Relaxed crystal structures

Ta2BS (P63/mmc), relaxed in PBEsol:
{"group": "P6_3/mmc", "cell": {"a": 3.328, "c": 11.439}, "sites": [["Ta", "4f", "1/3", "2/3", 0.6001], ["B", "2a", 0, 0, 0], ["S", "2c", "1/3", "2/3", 0.25]]}

Cu3Ta14S24 (P1), relaxed in r2SCAN+rVV10:
{"group": "P1", "cell": {"a": 6.639, "b": 8.765, "c": 12.892, "alpha": 92.36, "beta": 97.85, "gamma": 101.35}, "sites": [["Cu", "1a", 0, 0, 0], ["Cu", "1a", 0.1709, 0.6605, 0.0008], ["Cu", "1a", 0.5869, 0.4345, 0.9282], ["Ta", "1a", 0.0252, 0.4078, 0.7142], ["Ta", "1a", 0.0682, 0.0156, 0.2167], ["Ta", "1a", 0.2005, 0.0775, 0.7105], ["Ta", "1a", 0.2279, 0.6878, 0.2218], ["Ta", "1a", 0.3628, 0.7428, 0.7065], ["Ta", "1a", 0.3897, 0.3511, 0.2186], ["Ta", "1a", 0.5202, 0.4148, 0.7122], ["Ta", "1a", 0.5607, 0.02, 0.2148], ["Ta", "1a", 0.6479, 0.0667, 0.4651], ["Ta", "1a", 0.6905, 0.0775, 0.714], ["Ta", "1a", 0.7329, 0.691, 0.2211], ["Ta", "1a", 0.8512, 0.7369, 0.7076], ["Ta", "1a", 0.8942, 0.3517, 0.2156], ["Ta", "1a", 0.9403, 0.3626, 0.4647], ["S", "1a", 0.0422, 0.6134, 0.5851], ["S", "1a", 0.0458, 0.8119, 0.3428], ["S", "1a", 0.1173, 0.6468, 0.8297], ["S", "1a", 0.136, 0.446, 0.0951], ["S", "1a", 0.2042, 0.4749, 0.3445], ["S", "1a", 0.2105, 0.2849, 0.5876], ["S", "1a", 0.2757, 0.3071, 0.8368], ["S", "1a", 0.3123, 0.1217, 0.0922], ["S", "1a", 0.3769, 0.1442, 0.3418], ["S", "1a", 0.3832, 0.9547, 0.5833], ["S", "1a", 0.4497, 0.9758, 0.8333], ["S", "1a", 0.4775, 0.7855, 0.096], ["S", "1a", 0.5418, 0.6165, 0.5847], ["S", "1a", 0.545, 0.8153, 0.3445], ["S", "1a", 0.6172, 0.6537, 0.8351], ["S", "1a", 0.6363, 0.4543, 0.099], ["S", "1a", 0.7013, 0.2918, 0.5899], ["S", "1a", 0.7053, 0.4756, 0.3413], ["S", "1a", 0.7862, 0.31, 0.837], ["S", "1a", 0.8002, 0.1199, 0.0927], ["S", "1a", 0.8822, 0.9546, 0.5886], ["S", "1a", 0.8858, 0.1373, 0.3391], ["S", "1a", 0.9508, 0.9748, 0.8294], ["S", "1a", 0.9645, 0.7788, 0.0931]]}

Ni2Ta9S6 (P-62m), relaxed in r2SCAN+rVV10:
{"group": "P-62m", "cell": {"a": 10.106, "c": 3.376}, "sites": [["Ni", "2c", "1/3", "2/3", 0], ["Ta", "3f", 0.4534, 0, 0], ["Ta", "6k", 0.1984, 0.7367, 0.5], ["S", "3f", 0.7049, 0, 0], ["S", "3g", 0.2695, 0, 0.5]]}

WS2 (P63/mmc), no spin, relaxed in r2SCAN+rVV10:
{"group": "P6_3/mmc", "cell": {"a": 3.173, "c": 12.623}, "sites": [["W", "2b", 0, 0, 0.25], ["S", "4f", "1/3", "2/3", 0.1263]]}
